Relaxed structures from a DFT study of these cases:
- phenylphosphonic acid adsorbed on amorphous SiO2 with 4.1 OH per nm²
- the reaction OH* + PhPO3H2 → C6H6O3P* + H2O (PhPO3H2 = phenylphosphonic acid) on amorphous SiO2 with 4.1 OH per nm²
- the reaction PhPO3H2 → C6H6O3P* + H* (by O-H scission, opening one of the surface's Si-O bonds; PhPO3H2 = phenylphosphonic acid) on amorphous SiO2 with 4.1 OH per nm²

They can include metastable forms and reference structures, such as a clean host or a free molecule. Learned potentials proposed many of the starting structures, and made any amorphous part.

A slab (C6H19O63PSi29), relaxed in r2SCAN+rVV10 with the first 34 atoms held:
118
Lattice="12.0481 0 0 -0.1842 12.0409 0 0 0 32.5" pbc="T T F"
H 6.495 8.504 6
H 1.397 2.37 6.221
H 5.891 4.253 6.189
H 11.44 11.547 6.236
O 0.269 11.59 6.618
O 0.771 2.226 6.933
O 8.161 3.645 7.092
H 10.634 4.226 7.212
Si 6.606 3.958 7.436
Si 6.571 8.685 7.449
Si 0.771 0.764 7.654
O 7.192 10.182 7.744
H 2.94 4.14 7.884
Si 9.444 3.98 8.027
O 5.941 2.668 8.148
O 7.549 7.546 8.092
O 5.076 8.57 8.086
O 2.237 0.405 8.21
O 6.488 5.182 8.481
O 9.145 0.083 8.704
O 11.695 0.874 8.784
O 9.067 5.368 8.81
O 3.884 10.753 8.875
O 9.703 2.679 8.951
Si 7.654 6.183 8.968
Si 7.948 10.878 9
Si 3.326 0.06 9.346
Si 10.2 1.178 9.301
Si 4.285 9.267 9.312
O 8.806 9.659 9.647
O 2.968 8.441 9.835
O 6.863 11.426 10.101
O 5.329 9.28 10.562
O 2.308 11.819 10.685
Si 3.016 4.294 9.328
O 3.004 5.888 9.466
O 4.469 1.166 9.661
Si 5.365 2.515 9.669
O 4.387 3.751 9.991
O 1.811 3.57 10.138
O 7.326 6.41 10.541
Si 2.84 7.021 10.575
O 6.521 2.62 10.817
O 10.357 1.092 10.9
Si 9.197 9.474 11.217
O 1.394 6.79 11.275
O 11.73 3.28 11.53
O 10.68 9.998 11.516
O 4.128 7.03 11.578
O 9.045 3.19 11.737
Si 1.296 3.31 11.653
O 9.003 7.959 11.707
Si 7.11 11.493 11.705
Si 10.452 2.372 11.897
Si 4.959 8.401 11.909
O 7.979 0.862 12.033
Si 7.625 2.435 11.997
Si 7.662 7.082 11.969
Si 2.008 0.277 12.141
O 8.173 10.357 12.102
O 1.94 1.911 12.213
O 0.337 11.775 12.395
O 6.403 7.99 12.486
O 1.696 4.574 12.613
Si 1.18 6.121 12.748
O 5.867 11.345 12.729
Si 11.42 10.569 12.833
O 3.981 9.262 12.857
H 4.981 4.08 13.152
O 7.944 6.072 13.193
O 2.777 11.627 13.263
O 10.704 1.846 13.392
O 11.737 6.109 13.387
O 0.212 9.314 13.403
O 7.172 2.775 13.51
O 1.975 7.192 13.69
O 10.361 11.235 13.894
Si 3.379 10.284 13.961
C 4.498 4.318 14.091
H 3.491 2.423 14.241
H 5.361 6.277 14.214
Si 1.179 8.446 14.383
Si 5.958 11.314 14.381
Si 10.312 0.712 14.473
H 8.051 10.533 14.608
C 3.658 3.391 14.693
C 4.709 5.554 14.684
Si 8.278 6.516 14.742
O 9.752 7.212 14.74
O 8.767 0.979 14.85
O 6.235 0.77 14.943
Si 7.399 1.891 14.881
Si 11.223 6.57 14.886
O 2.293 9.502 14.884
O 7.15 10.317 14.874
O 4.584 10.697 14.939
H 7.14 8.452 15.13
O 7.173 7.507 15.353
O 0.196 7.725 15.452
O 8.349 5.18 15.667
H 1.083 0.826 15.762
O 11.297 0.844 15.754
O 1.954 1.268 15.877
C 3.001 3.727 15.876
O 11.065 5.325 15.893
C 4.088 5.878 15.886
H 9.262 5.014 15.975
H 11.412 1.747 16.126
H 7.541 3.76 16.054
H 11.7 4.592 16.085
O 7.299 2.817 16.171
H 4.278 6.838 16.349
O 0.378 3.168 16.512
C 3.221 4.974 16.478
P 1.779 2.664 16.589
H 2.713 5.23 17.402
O 2.135 2.482 18.124
H 3.029 2.156 18.282

A slab (C6H19O63PSi29), relaxed in r2SCAN+rVV10 with the first 34 atoms held:
118
Lattice="12.0481 0 0 -0.1842 12.0409 0 0 0 32.5" pbc="T T F"
H 6.495 8.504 6
H 1.397 2.37 6.221
H 5.891 4.253 6.189
H 11.44 11.547 6.236
O 0.269 11.59 6.618
O 0.771 2.226 6.933
O 8.161 3.645 7.092
H 10.634 4.226 7.212
Si 6.606 3.958 7.436
Si 6.571 8.685 7.449
Si 0.771 0.764 7.654
O 7.192 10.182 7.744
H 2.94 4.14 7.884
Si 9.444 3.98 8.027
O 5.941 2.668 8.148
O 7.549 7.546 8.092
O 5.076 8.57 8.086
O 2.237 0.405 8.21
O 6.488 5.182 8.481
O 9.145 0.083 8.704
O 11.695 0.874 8.784
O 9.067 5.368 8.81
O 3.884 10.753 8.875
O 9.703 2.679 8.951
Si 7.654 6.183 8.968
Si 7.948 10.878 9
Si 3.326 0.06 9.346
Si 10.2 1.178 9.301
Si 4.285 9.267 9.312
O 8.806 9.659 9.647
O 2.968 8.441 9.835
O 6.863 11.426 10.101
O 5.329 9.28 10.562
O 2.308 11.819 10.685
Si 3.02 4.295 9.328
O 3.022 5.891 9.455
O 4.472 1.163 9.659
Si 5.367 2.513 9.669
O 4.387 3.746 9.994
O 1.808 3.588 10.142
O 7.329 6.411 10.541
Si 2.847 7.018 10.567
O 6.528 2.616 10.813
O 10.356 1.092 10.901
Si 9.201 9.474 11.214
O 1.396 6.776 11.257
O 11.736 3.273 11.542
O 10.686 10.002 11.501
O 4.13 7.028 11.575
Si 1.304 3.31 11.658
O 9.007 7.959 11.711
Si 7.111 11.49 11.705
O 9.048 3.185 11.751
Si 10.456 2.366 11.905
Si 4.961 8.399 11.909
O 7.978 0.858 12.04
Si 7.624 2.431 11.999
Si 7.663 7.083 11.968
Si 2.021 0.281 12.148
O 8.176 10.355 12.101
O 1.96 1.917 12.206
O 0.346 11.783 12.397
O 6.407 7.99 12.485
O 1.699 4.576 12.622
Si 1.182 6.122 12.735
O 5.868 11.337 12.729
Si 11.421 10.581 12.819
O 3.99 9.252 12.868
O 7.943 6.07 13.191
O 2.804 11.618 13.241
O 10.706 1.84 13.402
H 5.132 4.325 13.38
O 11.736 6.112 13.375
O 0.202 9.322 13.398
O 7.155 2.771 13.51
O 1.968 7.206 13.668
O 10.345 11.24 13.865
Si 3.385 10.284 13.961
H 3.709 2.478 14.245
C 4.514 4.479 14.255
Si 1.179 8.458 14.369
Si 5.96 11.305 14.38
Si 10.294 0.707 14.477
H 5.132 6.516 14.522
H 8.05 10.504 14.547
C 3.72 3.444 14.734
Si 8.273 6.513 14.739
O 9.751 7.201 14.745
O 6.228 0.761 14.943
O 8.758 0.987 14.862
Si 7.385 1.888 14.882
C 4.512 5.711 14.893
Si 11.23 6.582 14.868
O 2.293 9.504 14.88
O 7.16 10.314 14.867
O 4.59 10.687 14.945
H 7.143 8.454 15.132
O 7.178 7.509 15.354
O 0.201 7.729 15.441
O 1.784 1.154 15.598
H 0.122 0.693 15.683
O 8.337 5.174 15.662
O 11.203 0.869 15.81
C 2.907 3.662 15.845
O 11.09 5.326 15.881
H 9.24 4.998 15.983
C 3.721 5.922 16.019
H 7.508 3.758 16.056
H 11.783 4.676 16.082
O 7.273 2.815 16.173
P 1.856 2.368 16.447
H 11.772 2.399 16.49
C 2.913 4.904 16.495
H 3.733 6.885 16.516
O 0.438 3.063 16.661
H 2.294 5.063 17.371
H 3.092 1.591 18.034
O 2.267 2.084 17.958

A slab (C6H19O63PSi29), relaxed in r2SCAN+rVV10 with the first 34 atoms held:
118
Lattice="12.0481 0 0 -0.1842 12.0409 0 0 0 32.5" pbc="T T F"
H 6.495 8.504 6
H 1.397 2.37 6.221
H 5.891 4.253 6.189
H 11.44 11.547 6.236
O 0.269 11.59 6.618
O 0.771 2.226 6.933
O 8.161 3.645 7.092
H 10.634 4.226 7.212
Si 6.606 3.958 7.436
Si 6.571 8.685 7.449
Si 0.771 0.764 7.654
O 7.192 10.182 7.744
H 2.94 4.14 7.884
Si 9.444 3.98 8.027
O 5.941 2.668 8.148
O 7.549 7.546 8.092
O 5.076 8.57 8.086
O 2.237 0.405 8.21
O 6.488 5.182 8.481
O 9.145 0.083 8.704
O 11.695 0.874 8.784
O 9.067 5.368 8.81
O 3.884 10.753 8.875
O 9.703 2.679 8.951
Si 7.654 6.183 8.968
Si 7.948 10.878 9
Si 3.326 0.06 9.346
Si 10.2 1.178 9.301
Si 4.285 9.267 9.312
O 8.806 9.659 9.647
O 2.968 8.441 9.835
O 6.863 11.426 10.101
O 5.329 9.28 10.562
O 2.308 11.819 10.685
Si 3.015 4.293 9.326
O 3.038 5.891 9.436
O 4.473 1.161 9.659
Si 5.362 2.514 9.665
O 4.38 3.742 9.992
O 1.802 3.594 10.144
O 7.334 6.41 10.543
Si 2.857 7.011 10.554
O 6.528 2.625 10.798
O 10.359 1.106 10.901
O 1.41 6.753 11.239
Si 9.197 9.482 11.22
O 10.677 10.01 11.529
O 11.74 3.288 11.564
O 4.137 7.022 11.567
O 9.041 3.2 11.741
Si 1.31 3.307 11.665
O 9.009 7.965 11.712
Si 7.108 11.501 11.704
Si 10.45 2.382 11.907
Si 4.967 8.391 11.904
O 7.97 0.873 12.03
Si 7.617 2.446 11.987
Si 7.672 7.081 11.969
Si 2.006 0.274 12.144
O 8.163 10.359 12.101
O 1.953 1.907 12.202
O 0.335 11.776 12.411
O 6.409 7.98 12.489
O 1.753 4.564 12.626
Si 1.213 6.107 12.721
O 5.861 11.356 12.729
O 4 9.245 12.867
Si 11.401 10.585 12.857
O 7.964 6.074 13.196
O 2.781 11.605 13.247
O 11.764 6.084 13.344
O 10.669 1.857 13.404
O 0.181 9.321 13.439
O 7.127 2.789 13.493
O 1.981 7.209 13.646
O 10.322 11.25 13.893
Si 3.375 10.268 13.951
H 5.4 6.116 14.23
H 4.277 3.927 14.349
Si 1.177 8.439 14.374
Si 5.937 11.333 14.377
Si 10.281 0.729 14.494
Si 8.324 6.51 14.738
O 9.811 7.162 14.749
H 8.042 10.623 14.657
O 8.704 0.957 14.819
O 6.158 0.805 14.933
Si 7.364 1.898 14.858
Si 11.276 6.512 14.855
O 2.293 9.491 14.88
O 7.142 10.366 14.892
O 4.569 10.703 14.94
C 4.655 5.936 14.993
C 4.027 4.704 15.062
H 7.239 8.483 15.104
O 2.919 1.884 15.216
O 7.269 7.546 15.357
O 0.232 7.668 15.444
H 3.826 1.655 15.469
O 0.757 3.048 15.676
H 11.796 4.463 15.747
O 8.362 5.172 15.668
O 11.203 0.905 15.795
H 11.77 1.707 15.784
O 11.168 5.217 15.818
H 4.829 7.895 15.842
C 4.324 6.941 15.895
H 7.519 3.762 16.044
C 3.063 4.477 16.048
H 9.271 4.958 15.951
O 7.243 2.827 16.148
P 2.178 2.952 16.113
C 2.722 5.492 16.948
C 3.353 6.723 16.865
O 2.319 2.49 17.626
H 3.092 7.512 17.56
H 1.97 5.315 17.709
H 1.651 1.845 17.89

A slab (C6H19O63PSi29), relaxed in r2SCAN+rVV10 with the first 34 atoms held:
118
Lattice="12.0481 0 0 -0.1842 12.0409 0 0 0 32.5" pbc="T T F"
H 6.495 8.504 6
H 1.397 2.37 6.221
H 5.891 4.253 6.189
H 11.44 11.547 6.236
O 0.269 11.59 6.618
O 0.771 2.226 6.933
O 8.161 3.645 7.092
H 10.634 4.226 7.212
Si 6.606 3.958 7.436
Si 6.571 8.685 7.449
Si 0.771 0.764 7.654
O 7.192 10.182 7.744
H 2.94 4.14 7.884
Si 9.444 3.98 8.027
O 5.941 2.668 8.148
O 7.549 7.546 8.092
O 5.076 8.57 8.086
O 2.237 0.405 8.21
O 6.488 5.182 8.481
O 9.145 0.083 8.704
O 11.695 0.874 8.784
O 9.067 5.368 8.81
O 3.884 10.753 8.875
O 9.703 2.679 8.951
Si 7.654 6.183 8.968
Si 7.948 10.878 9
Si 3.326 0.06 9.346
Si 10.2 1.178 9.301
Si 4.285 9.267 9.312
O 8.806 9.659 9.647
O 2.968 8.441 9.835
O 6.863 11.426 10.101
O 5.329 9.28 10.562
O 2.308 11.819 10.685
Si 3.035 4.338 9.306
O 3.161 5.937 9.342
Si 5.334 2.518 9.643
O 4.468 1.158 9.655
O 4.379 3.75 9.992
O 1.808 3.653 10.098
O 7.333 6.428 10.537
Si 2.944 6.977 10.539
O 6.521 2.603 10.746
O 10.31 1.14 10.918
Si 9.186 9.509 11.234
O 1.648 6.48 11.323
O 11.714 3.335 11.394
O 4.251 7.026 11.521
Si 1.29 3.355 11.61
O 8.98 3.242 11.709
O 9.022 7.986 11.715
O 10.63 10.075 11.651
Si 7.079 11.522 11.703
Si 10.434 2.487 11.84
Si 7.573 2.473 11.947
Si 5 8.407 11.913
Si 7.69 7.092 11.953
Si 1.963 0.295 12.115
O 7.908 0.901 12.115
O 1.905 1.915 12.125
O 8.121 10.367 12.099
O 0.281 11.849 12.444
O 6.445 7.987 12.523
O 1.739 4.452 12.672
O 5.811 11.35 12.692
O 4.016 9.225 12.9
Si 1.479 6.14 12.952
Si 11.193 10.843 12.967
O 8.043 6.027 13.122
O 1.321 7.835 13.194
O 2.761 11.64 13.218
O 4.735 4.545 13.314
O 10.682 2.143 13.394
O 6.945 2.921 13.397
H 5.552 4.016 13.48
O 0.09 5.801 13.832
O 10.031 11.656 13.785
Si 3.344 10.287 13.926
O 2.934 6.173 13.951
O 11.781 9.796 14.024
H 3.734 2.263 14.297
Si 5.905 11.357 14.339
Si 0.902 8.751 14.415
Si 10.159 1.087 14.49
P 3.95 5.177 14.494
H 8.01 10.604 14.486
Si 8.463 6.364 14.659
O 9.923 7.05 14.738
O 6.152 0.841 14.841
Si 7.165 2.09 14.825
O 8.658 1.476 14.931
O 2.204 9.621 14.86
O 7.137 10.423 14.858
O 4.539 10.742 14.918
Si 11.426 6.517 15.085
H 7.218 8.237 15.094
C 3.197 2.6 15.175
H 5.648 6.494 15.226
O 7.278 7.293 15.307
C 3.146 3.953 15.496
O 8.5 4.984 15.523
O 4.901 5.902 15.487
O 0.279 7.786 15.582
H 12.007 1.343 15.72
H 2.615 0.619 15.754
O 11.067 1.172 15.825
C 2.55 1.675 15.988
O 6.719 3.056 16.022
H 9.345 4.867 15.994
H 7.245 3.874 16.073
O 11.18 5.421 16.282
H 11.861 4.748 16.388
C 2.433 4.387 16.62
H 2.403 5.442 16.873
C 1.845 2.103 17.108
C 1.78 3.46 17.42
H 1.351 1.38 17.746
H 1.242 3.791 18.301

A slab (C6H19O63PSi29), relaxed in r2SCAN+rVV10 with the first 34 atoms held:
118
Lattice="12.0481 0 0 -0.1842 12.0409 0 0 0 32.5" pbc="T T F"
H 6.495 8.504 6
H 1.397 2.37 6.221
H 5.891 4.253 6.189
H 11.44 11.547 6.236
O 0.269 11.59 6.618
O 0.771 2.226 6.933
O 8.161 3.645 7.092
H 10.634 4.226 7.212
Si 6.606 3.958 7.436
Si 6.571 8.685 7.449
Si 0.771 0.764 7.654
O 7.192 10.182 7.744
H 2.94 4.14 7.884
Si 9.444 3.98 8.027
O 5.941 2.668 8.148
O 7.549 7.546 8.092
O 5.076 8.57 8.086
O 2.237 0.405 8.21
O 6.488 5.182 8.481
O 9.145 0.083 8.704
O 11.695 0.874 8.784
O 9.067 5.368 8.81
O 3.884 10.753 8.875
O 9.703 2.679 8.951
Si 7.654 6.183 8.968
Si 7.948 10.878 9
Si 3.326 0.06 9.346
Si 10.2 1.178 9.301
Si 4.285 9.267 9.312
O 8.806 9.659 9.647
O 2.968 8.441 9.835
O 6.863 11.426 10.101
O 5.329 9.28 10.562
O 2.308 11.819 10.685
Si 3.017 4.292 9.329
O 3.031 5.889 9.457
O 4.474 1.162 9.66
Si 5.368 2.512 9.67
O 4.383 3.742 9.991
O 1.804 3.594 10.151
O 7.32 6.417 10.538
Si 2.844 7.019 10.563
O 6.528 2.622 10.812
O 10.35 1.094 10.902
O 1.385 6.777 11.235
Si 9.21 9.471 11.213
O 11.721 3.282 11.544
O 10.7 9.98 11.503
O 4.114 7.035 11.591
Si 1.289 3.31 11.663
O 9 7.958 11.713
Si 7.115 11.486 11.704
O 9.039 3.179 11.781
Si 10.449 2.361 11.915
Si 4.958 8.407 11.912
O 7.959 0.861 12.044
Si 7.605 2.434 12.015
Si 7.651 7.09 11.964
Si 2.018 0.279 12.146
O 8.196 10.365 12.098
O 1.93 1.912 12.213
O 0.364 11.737 12.411
O 6.406 8.007 12.488
O 1.681 4.583 12.629
Si 1.141 6.125 12.703
O 5.876 11.297 12.726
O 3.961 9.258 12.848
Si 11.435 10.535 12.835
O 7.923 6.067 13.183
O 11.694 6.145 13.325
O 2.819 11.66 13.257
O 10.729 1.819 13.401
O 0.193 9.26 13.406
O 7.126 2.762 13.527
O 1.952 7.182 13.656
O 10.354 11.203 13.871
H 3.706 6.624 13.954
Si 3.376 10.292 13.95
Si 1.189 8.439 14.415
Si 5.969 11.259 14.377
Si 10.317 0.674 14.467
O 4.424 6.286 14.516
H 8.045 10.426 14.55
Si 8.261 6.458 14.73
O 8.769 0.96 14.819
Si 11.215 6.578 14.84
O 9.723 7.162 14.756
O 2.255 9.555 14.849
O 6.247 0.714 14.937
Si 7.395 1.85 14.877
H 4.581 3.581 14.912
O 7.15 10.243 14.862
O 4.586 10.667 14.936
H 7.081 8.375 15.158
H 3.606 1.339 15.255
O 7.175 7.44 15.416
O 0.168 7.708 15.441
C 3.723 3.456 15.564
O 8.33 5.113 15.64
O 11.276 0.748 15.765
C 3.17 2.196 15.752
O 11.142 5.266 15.806
H 9.221 4.923 15.973
P 3.905 6.195 16.026
H 7.474 3.698 16.091
H 11.968 4.87 16.113
H 11.44 1.607 16.16
O 7.291 2.746 16.19
C 3.185 4.563 16.22
H 5.961 6.686 16.425
O 2.955 7.253 16.402
C 2.077 2.034 16.596
H 1.667 1.044 16.758
O 5.266 6.104 16.807
C 2.079 4.402 17.058
C 1.528 3.137 17.246
H 1.688 5.269 17.582
H 0.7 3.007 17.937

A slab (C6H19O63PSi29), relaxed in r2SCAN+rVV10 with the first 34 atoms held:
118
Lattice="12.0481 0 0 -0.1842 12.0409 0 0 0 32.5" pbc="T T F"
H 6.495 8.504 6
H 1.397 2.37 6.221
H 5.891 4.253 6.189
H 11.44 11.547 6.236
O 0.269 11.59 6.618
O 0.771 2.226 6.933
O 8.161 3.645 7.092
H 10.634 4.226 7.212
Si 6.606 3.958 7.436
Si 6.571 8.685 7.449
Si 0.771 0.764 7.654
O 7.192 10.182 7.744
H 2.94 4.14 7.884
Si 9.444 3.98 8.027
O 5.941 2.668 8.148
O 7.549 7.546 8.092
O 5.076 8.57 8.086
O 2.237 0.405 8.21
O 6.488 5.182 8.481
O 9.145 0.083 8.704
O 11.695 0.874 8.784
O 9.067 5.368 8.81
O 3.884 10.753 8.875
O 9.703 2.679 8.951
Si 7.654 6.183 8.968
Si 7.948 10.878 9
Si 3.326 0.06 9.346
Si 10.2 1.178 9.301
Si 4.285 9.267 9.312
O 8.806 9.659 9.647
O 2.968 8.441 9.835
O 6.863 11.426 10.101
O 5.329 9.28 10.562
O 2.308 11.819 10.685
Si 3.027 4.301 9.321
O 3.055 5.897 9.435
O 4.471 1.161 9.657
Si 5.367 2.51 9.669
O 4.38 3.737 9.995
O 1.799 3.619 10.135
O 7.319 6.417 10.535
Si 2.863 7.013 10.555
O 6.523 2.613 10.81
O 10.357 1.11 10.901
O 1.409 6.738 11.23
Si 9.192 9.477 11.221
O 11.717 3.314 11.522
O 10.666 10.012 11.539
Si 1.279 3.306 11.633
O 4.131 7.027 11.579
O 9.027 3.197 11.748
O 9 7.958 11.71
Si 7.105 11.494 11.706
Si 10.44 2.391 11.899
Si 4.962 8.4 11.911
O 7.969 0.863 12.043
Si 7.607 2.435 12.008
Si 7.659 7.078 11.965
Si 2.001 0.275 12.142
O 8.16 10.352 12.103
O 1.928 1.916 12.186
O 0.33 11.781 12.391
O 6.404 7.985 12.492
O 1.728 4.557 12.637
Si 1.179 6.122 12.714
O 5.859 11.335 12.726
O 3.974 9.259 12.848
Si 11.396 10.6 12.861
O 7.949 6.041 13.163
O 11.727 6.101 13.318
O 2.764 11.623 13.268
O 10.714 1.884 13.39
O 0.181 9.333 13.431
O 7.13 2.77 13.516
O 1.959 7.195 13.657
H 2.826 3.786 13.89
O 10.339 11.286 13.905
Si 3.368 10.274 13.956
Si 1.159 8.443 14.376
Si 5.956 11.284 14.377
Si 10.34 0.776 14.509
O 3.2 3.281 14.637
H 8.044 10.491 14.598
Si 8.277 6.44 14.72
O 9.745 7.146 14.743
Si 11.224 6.522 14.836
O 8.779 1.036 14.869
Si 7.379 1.883 14.884
O 2.287 9.482 14.876
O 7.141 10.276 14.862
O 4.576 10.678 14.937
O 6.242 0.734 14.952
H 7.111 8.344 15.103
H 4.525 5.346 15.448
O 7.159 7.407 15.351
O 0.181 7.677 15.42
O 8.368 5.09 15.624
O 11.313 0.937 15.77
H 11.885 1.725 15.838
O 0.894 3.236 15.84
H 11.819 4.506 15.791
O 11.126 5.213 15.779
H 9.288 4.894 15.888
P 2.364 3.441 15.964
H 7.492 3.723 16.089
O 7.165 2.805 16.172
C 3.854 5.773 16.185
H 4.972 7.587 16.351
C 2.734 5.056 16.618
C 4.101 7.042 16.69
H 3.945 2.209 16.786
O 2.989 2.316 16.878
C 1.876 5.614 17.572
C 3.237 7.597 17.628
H 1.005 5.064 17.905
H 3.426 8.593 18.008
C 2.13 6.882 18.072
H 1.456 7.318 18.798

A slab (C6H17O62PSi29), relaxed in r2SCAN+rVV10 with the first 34 atoms held:
115
Lattice="12.0481 0 0 -0.1842 12.0409 0 0 0 32.5" pbc="T T F"
H 6.495 8.504 6
H 1.397 2.37 6.221
H 5.891 4.253 6.189
H 11.44 11.547 6.236
O 0.269 11.59 6.618
O 0.771 2.226 6.933
O 8.161 3.645 7.092
H 10.634 4.226 7.212
Si 6.606 3.958 7.436
Si 6.571 8.685 7.449
Si 0.771 0.764 7.654
O 7.192 10.182 7.744
H 2.94 4.14 7.884
Si 9.444 3.98 8.027
O 5.941 2.668 8.148
O 7.549 7.546 8.092
O 5.076 8.57 8.086
O 2.237 0.405 8.21
O 6.488 5.182 8.481
O 9.145 0.083 8.704
O 11.695 0.874 8.784
O 9.067 5.368 8.81
O 3.884 10.753 8.875
O 9.703 2.679 8.951
Si 7.654 6.183 8.968
Si 7.948 10.878 9
Si 3.326 0.06 9.346
Si 10.2 1.178 9.301
Si 4.285 9.267 9.312
O 8.806 9.659 9.647
O 2.968 8.441 9.835
O 6.863 11.426 10.101
O 5.329 9.28 10.562
O 2.308 11.819 10.685
Si 3.007 4.29 9.329
O 2.983 5.885 9.463
O 4.469 1.167 9.661
Si 5.362 2.519 9.666
O 4.38 3.751 9.987
O 1.804 3.569 10.147
O 7.324 6.417 10.536
Si 2.843 7.02 10.572
O 6.532 2.633 10.794
O 10.351 1.099 10.904
Si 9.196 9.479 11.22
O 1.403 6.8 11.291
O 10.675 10.007 11.536
O 11.733 3.276 11.561
O 4.138 7.016 11.564
Si 1.301 3.305 11.666
O 9.002 7.963 11.711
Si 7.101 11.493 11.705
O 9.041 3.181 11.787
Si 10.451 2.365 11.92
Si 4.966 8.387 11.902
O 7.953 0.869 12.03
Si 7.6 2.442 12.002
Si 7.663 7.079 11.965
Si 2.012 0.274 12.143
O 8.174 10.366 12.106
O 1.954 1.911 12.226
O 0.337 11.782 12.38
O 6.41 7.988 12.488
O 1.711 4.575 12.625
O 5.859 11.32 12.727
Si 1.186 6.119 12.754
O 3.967 9.232 12.845
Si 11.426 10.586 12.846
O 7.952 6.044 13.164
O 2.788 11.609 13.246
O 10.727 1.827 13.412
O 11.734 6.13 13.377
O 0.225 9.321 13.395
O 7.086 2.779 13.497
O 1.98 7.176 13.72
Si 3.385 10.265 13.94
O 10.372 11.247 13.919
Si 1.179 8.448 14.378
Si 5.948 11.289 14.38
Si 10.247 0.717 14.477
H 8.025 10.458 14.556
Si 8.265 6.447 14.723
O 9.726 7.178 14.74
O 8.692 0.97 14.771
H 2.188 2.085 14.834
O 6.18 0.75 14.933
Si 7.329 1.882 14.859
H 3.249 4.309 14.935
Si 11.216 6.595 14.87
O 2.299 9.496 14.891
O 7.132 10.289 14.876
O 4.574 10.665 14.935
H 7.054 8.32 15.152
O 7.132 7.379 15.367
O 0.179 7.748 15.448
O 8.386 5.087 15.606
O 0.941 11.89 15.597
C 1.976 2.744 15.666
C 2.575 3.998 15.724
O 11.024 0.973 15.876
O 11.117 5.327 15.879
H 9.282 4.934 15.954
H 1.472 11.192 16.005
H 7.531 3.716 16.062
O 7.235 2.789 16.162
H 11.895 4.981 16.34
P 0.322 0.724 16.668
C 1.12 2.328 16.687
C 2.318 4.844 16.797
H 2.793 5.817 16.844
C 0.874 3.174 17.773
C 1.467 4.432 17.822
O 0.155 0.121 17.985
H 0.235 2.836 18.579
H 1.28 5.083 18.667

A slab (C6H17O62PSi29), relaxed in r2SCAN+rVV10 with the first 34 atoms held:
115
Lattice="12.0481 0 0 -0.1842 12.0409 0 0 0 32.5" pbc="T T F"
H 6.495 8.504 6
H 1.397 2.37 6.221
H 5.891 4.253 6.189
H 11.44 11.547 6.236
O 0.269 11.59 6.618
O 0.771 2.226 6.933
O 8.161 3.645 7.092
H 10.634 4.226 7.212
Si 6.606 3.958 7.436
Si 6.571 8.685 7.449
Si 0.771 0.764 7.654
O 7.192 10.182 7.744
H 2.94 4.14 7.884
Si 9.444 3.98 8.027
O 5.941 2.668 8.148
O 7.549 7.546 8.092
O 5.076 8.57 8.086
O 2.237 0.405 8.21
O 6.488 5.182 8.481
O 9.145 0.083 8.704
O 11.695 0.874 8.784
O 9.067 5.368 8.81
O 3.884 10.753 8.875
O 9.703 2.679 8.951
Si 7.654 6.183 8.968
Si 7.948 10.878 9
Si 3.326 0.06 9.346
Si 10.2 1.178 9.301
Si 4.285 9.267 9.312
O 8.806 9.659 9.647
O 2.968 8.441 9.835
O 6.863 11.426 10.101
O 5.329 9.28 10.562
O 2.308 11.819 10.685
Si 3.003 4.302 9.333
O 2.997 5.897 9.468
O 4.471 1.165 9.662
Si 5.361 2.52 9.67
O 4.375 3.749 9.985
O 1.794 3.61 10.167
O 7.333 6.432 10.535
Si 2.848 7.024 10.586
O 6.521 2.631 10.817
O 10.342 1.095 10.901
Si 9.209 9.476 11.209
O 1.419 6.799 11.316
O 10.695 10.02 11.453
O 11.73 3.267 11.583
O 4.146 7.026 11.575
Si 1.301 3.33 11.688
O 9.014 7.97 11.727
Si 7.111 11.484 11.701
O 9.036 3.176 11.794
Si 10.446 2.357 11.918
Si 4.97 8.397 11.911
O 7.951 0.861 12.039
Si 7.598 2.435 12.017
Si 7.673 7.079 11.972
Si 2.024 0.307 12.136
O 8.201 10.372 12.105
O 1.978 1.938 12.22
O 0.334 11.84 12.362
O 6.418 7.992 12.497
O 1.684 4.585 12.668
O 5.872 11.284 12.719
Si 1.173 6.137 12.788
O 3.965 9.256 12.839
Si 11.467 10.582 12.753
O 7.969 6.021 13.146
O 0.333 9.346 13.225
O 2.78 11.645 13.262
O 10.701 1.778 13.399
O 11.71 6.181 13.381
O 7.118 2.74 13.536
O 1.964 7.187 13.763
Si 3.371 10.283 13.94
O 10.399 11.172 13.858
Si 1.173 8.505 14.337
Si 10.248 0.625 14.417
H 7.978 10.257 14.392
Si 5.961 11.222 14.368
Si 8.274 6.323 14.732
O 8.711 0.88 14.791
O 9.707 7.079 14.81
O 6.207 0.679 14.935
Si 7.355 1.807 14.869
Si 11.256 6.644 14.91
O 2.273 9.548 14.877
O 7.131 10.202 14.851
O 4.573 10.654 14.935
H 6.998 8.127 15.203
O 7.109 7.191 15.416
O 0.075 7.952 15.374
H 1.532 0.632 15.641
O 8.35 4.925 15.555
H 3.947 1.145 15.748
H 9.189 4.459 15.702
O 11.135 0.766 15.795
H 11.227 4.617 15.988
O 11.583 5.532 16.004
O 10.477 3.19 16.13
H 7.481 3.611 16.112
C 1.878 1.503 16.184
C 3.234 1.789 16.245
O 7.248 2.665 16.214
P 11.271 2.058 16.688
C 0.962 2.336 16.832
C 3.679 2.902 16.948
H 4.74 3.118 16.988
C 1.412 3.454 17.542
C 2.769 3.732 17.596
H 0.705 4.113 18.031
O 10.775 1.65 18.132
H 3.116 4.601 18.14
H 9.828 1.803 18.254
